Relaxed structures from a DFT study of an O vacancy near the interface of Al2O3 on Al0.25Ga0.75N(0001)

They can include metastable forms and reference structures, such as a clean host or a free molecule. Learned potentials proposed many of the starting structures, and made any amorphous part.

A reaction's end (Al71Ga56H5N75O78, charge +1), relaxed in HSE06:
285
Lattice="11.4785 0 0 -0.4415 11.47 0 -0.3357 -0.4538 23.5157" pbc="T T T"
N 3.484 0.887 0.014
N 5.571 3.182 0.036
N 2.524 4.002 0.126
N 10.948 4.788 0.148
N 7.838 5.494 0.073
N 0.797 10.09 0.07
N 0.352 1.681 0.21
N 8.72 2.397 0.157
N 4.704 6.293 0.203
N 6.913 8.598 0.189
N 6.529 0.165 0.324
N 1.728 7.081 0.294
N 10.03 7.847 0.346
N 3.942 9.331 0.262
N 9.109 10.924 0.33
Al 5.167 1.459 0.732
Ga 2.177 2.18 0.733
Ga 7.344 3.716 0.695
Ga 10.47 2.997 0.773
Ga 4.316 4.467 0.774
Ga 1.221 5.255 0.828
Ga 9.563 6 0.828
Ga 6.532 6.768 0.785
Ga 2.561 10.626 0.769
Ga 10.95 11.339 0.817
Al 8.276 0.718 0.889
Al 3.481 7.574 0.857
Ga 0.349 8.352 0.866
Ga 8.656 9.099 0.911
Al 5.659 9.838 0.872
N 5.162 1.394 2.675
N 2.146 2.168 2.706
N 10.508 2.965 2.72
N 7.389 3.724 2.69
N 4.308 4.49 2.73
N 6.514 6.797 2.739
N 3.391 7.558 2.742
N 2.544 10.668 2.727
N 8.234 0.681 2.765
N 1.233 5.3 2.773
N 9.603 6.011 2.776
N 0.386 8.305 2.803
N 8.716 9.09 2.824
N 5.652 9.889 2.755
N 10.941 11.368 2.757
Al 6.494 0.181 3.341
Al 3.435 0.93 3.342
Ga 5.63 3.193 3.325
Ga 0.36 1.694 3.364
Ga 8.725 2.473 3.36
Ga 2.544 3.973 3.354
Ga 10.942 4.744 3.391
Ga 7.821 5.501 3.364
Ga 4.745 6.282 3.36
Al 1.675 7.043 3.385
Ga 10.061 7.806 3.391
Ga 6.944 8.576 3.412
Ga 3.86 9.363 3.354
Ga 0.802 10.113 3.405
Ga 9.156 10.888 3.399
N 6.515 0.174 5.241
N 3.399 0.894 5.261
N 0.31 1.717 5.322
N 8.776 2.473 5.317
N 5.638 3.213 5.283
N 2.539 3.973 5.306
N 10.922 4.702 5.349
N 7.805 5.541 5.317
N 4.787 6.31 5.318
N 1.659 7.031 5.283
N 10.031 7.835 5.341
N 3.833 9.38 5.305
N 0.82 10.121 5.35
N 6.983 8.557 5.361
N 9.169 10.835 5.35
Ga 8.28 0.675 5.921
Ga 5.173 1.426 5.897
Al 10.498 2.953 5.948
Ga 7.41 3.731 5.917
Ga 4.313 4.502 5.898
Ga 9.599 6.023 5.924
Al 6.523 6.802 5.913
Ga 3.421 7.576 5.924
Ga 0.344 8.322 5.944
Al 8.73 9.082 5.934
Ga 5.626 9.863 5.912
Al 2.546 10.626 5.926
Ga 11.386 -0.087 5.965
Ga 2.093 2.19 5.951
Ga 1.218 5.25 5.955
N 5.164 1.443 7.849
N 4.263 4.49 7.844
N 6.527 6.802 7.802
N 8.75 9.095 7.832
N 2.565 10.6 7.827
N -0.056 -0.059 7.925
N 8.282 0.698 7.878
N 2.06 2.226 7.936
N 10.495 2.897 7.862
N 7.436 3.699 7.871
N 1.245 5.22 7.934
N 9.616 6.01 7.867
N 3.422 7.613 7.882
N 0.35 8.307 7.896
N 5.581 9.867 7.86
Ga 5.627 3.233 8.434
Ga 4.753 6.294 8.417
Ga 6.957 8.613 8.435
Ga 6.502 0.182 8.488
Ga 3.403 0.912 8.494
Al 0.329 1.683 8.534
Al 8.742 2.44 8.451
Al 2.563 3.974 8.491
Ga 10.904 4.712 8.5
Ga 7.839 5.522 8.461
Ga 1.67 7.038 8.527
Ga 10.058 7.792 8.504
Al 3.854 9.37 8.467
Ga 0.81 10.085 8.54
Ga 9.192 10.884 8.494
N 8.762 2.453 10.336
N 4.764 6.272 10.341
N 6.463 0.189 10.446
N 5.611 3.271 10.376
N 2.635 3.987 10.422
N 7.811 5.54 10.414
N 6.936 8.691 10.376
N 3.853 9.403 10.367
N 9.215 10.885 10.445
N 3.39 0.879 10.466
N 0.31 1.678 10.494
N 10.858 4.685 10.471
N 1.681 7.001 10.517
N 10.063 7.763 10.455
N 0.855 10.033 10.511
Ga 7.415 3.718 10.905
Ga 5.149 1.504 11
Ga 2.108 2.205 11.011
Al 10.438 2.913 11.018
Al 4.383 4.554 10.983
Ga 1.198 5.183 10.956
Ga 6.499 6.863 10.95
Ga 3.485 7.59 10.967
Ga 8.746 9.109 10.985
Al 5.592 9.901 10.982
Ga 8.273 0.675 11.061
Ga 9.541 6.013 11.143
Al 2.561 10.594 11.103
Ga -0.058 -0.191 11.166
Ga 0.339 8.244 11.177
H 8.249 0.682 12.6
O 6.593 7.324 12.73
O 5.337 9.903 12.729
O 4.837 2.016 12.828
O 10.398 2.885 12.85
O 7.395 3.449 12.758
O 4.718 4.746 12.759
O 0.925 4.895 12.796
O 3.885 7.494 12.771
O 9.048 8.988 12.818
O 2.609 10.802 12.903
O 1.973 2.341 12.968
O 9.047 6.148 13.006
O -0.238 10.737 12.986
O 0.193 7.858 13.078
Al 8.14 7.672 13.538
Al 0.557 3.304 13.558
Al 5.753 3.407 13.617
Al 5.313 8.294 13.681
Al 8.777 2.912 13.809
Al 3.972 6.045 13.76
Al 4.182 10.735 13.839
Al 0.607 6.269 13.906
Al 10.57 9.214 13.915
Al 3.443 2.104 13.955
Al 1.162 11.173 14.162
O 8.732 1.312 14.621
O 2.373 6.095 14.587
Al 9.449 5.821 14.75
O 6.94 8.559 14.749
O 5.573 0.424 14.806
O 4.271 3.44 14.865
O 5.075 6.744 14.923
O 4.246 9.304 14.876
O 3.139 0.67 14.992
O 0.462 0.854 15.015
O 9.53 7.671 15.002
O 6.873 2.973 15.06
O 9.28 4.042 15.089
O 0.758 9.711 15.137
O 9.488 10.209 15.119
Al 10.194 0.459 15.231
O 0.715 3.378 15.301
Al 7.085 1.1 15.424
O 7.584 5.874 15.569
Al 7.986 9.571 15.803
Al 6.488 7.233 15.996
Al 7.547 4.192 16.233
Al -0.313 4.618 16.169
Al 2.495 6.308 16.321
Al 4.533 0.753 16.354
O 7.272 11.038 16.386
Al 0.545 1.928 16.553
Al 4.419 3.819 16.605
Al 4.012 9.02 16.564
O 2.47 8.054 16.696
O 10.324 1.263 16.77
Al 1.012 9.18 16.766
O 0.877 5.847 16.854
O 9.845 5.793 16.879
Al 9.549 7.537 16.905
O 6.173 1.371 17.01
O 7.938 8.242 16.996
O 3.826 2.249 17.151
H 0.346 6.546 17.231
O 5.283 7.921 17.213
O 5.981 4.403 17.258
O 3.337 5.096 17.251
O -0.594 8.653 17.321
O 3.957 10.657 17.291
O -0.215 3.4 17.516
O 8.565 3.751 17.66
Al 7.167 0.307 17.919
Al 9.635 2.38 17.946
O 1.504 1.318 17.973
O 1.577 9.812 18.357
O 8.498 1.119 18.634
Al 9.101 5.278 18.608
Al 3.28 2.245 18.832
O 9.703 7.166 18.936
Al 5.061 7.587 18.948
Al 10.273 9.178 19.006
Al 1.518 -0.076 19.099
Al 5.892 4.555 19.094
O 5.903 10.722 19.074
O 2.101 3.604 19.182
Al 2.92 5.225 19.242
O 3.731 8.735 19.232
O 8.683 10.022 19.204
Al 4.082 10.576 19.217
O -0.633 10.903 19.154
Al 0.277 3.387 19.321
O 4.636 5.925 19.297
O 1.647 6.575 19.304
O 3.389 0.529 19.467
O 10.576 2.063 19.47
O 4.782 3.2 19.534
O 10.673 4.881 19.473
Al 1.943 8.378 19.533
Al 9.851 0.386 19.555
O 7.541 5.123 19.588
Al 7.105 9.615 19.72
Al -0.205 6.595 19.789
O 6.486 8.025 19.801
O 0.129 8.437 19.989
O 1.575 -0.349 21.012
O 6.716 2.022 21.218
O 0.543 3.549 21.21
O 3.026 5.053 21.162
O 3.972 10.528 21.181
O 9.287 0.528 21.279
O 2.054 8.582 21.347
O 3.389 2.209 21.417
Al 5.22 2.856 21.44
O 5.782 4.689 21.405
O 8.941 3.769 21.482
Al 7.586 5.045 21.54
O 10.788 6.275 21.504
O 7.225 9.682 21.49
Al 3.17 0.376 21.553
O 7.998 6.846 21.615
O 4.812 7.564 21.589
O 10.007 9.193 21.622
Al 0.474 9.52 21.645
Al 8.329 2.038 21.779
Al 2.231 3.564 21.764
Al 10.59 4.448 21.772
Al 6.612 8.001 21.76
Al 4.454 5.819 21.854
Al 3.667 8.927 21.919
Al 9.599 7.465 22.044
Al 8.736 10.399 22.028
H 0.006 1.206 22.707
H 6.225 -0.313 22.816
H 1.365 6.648 22.792
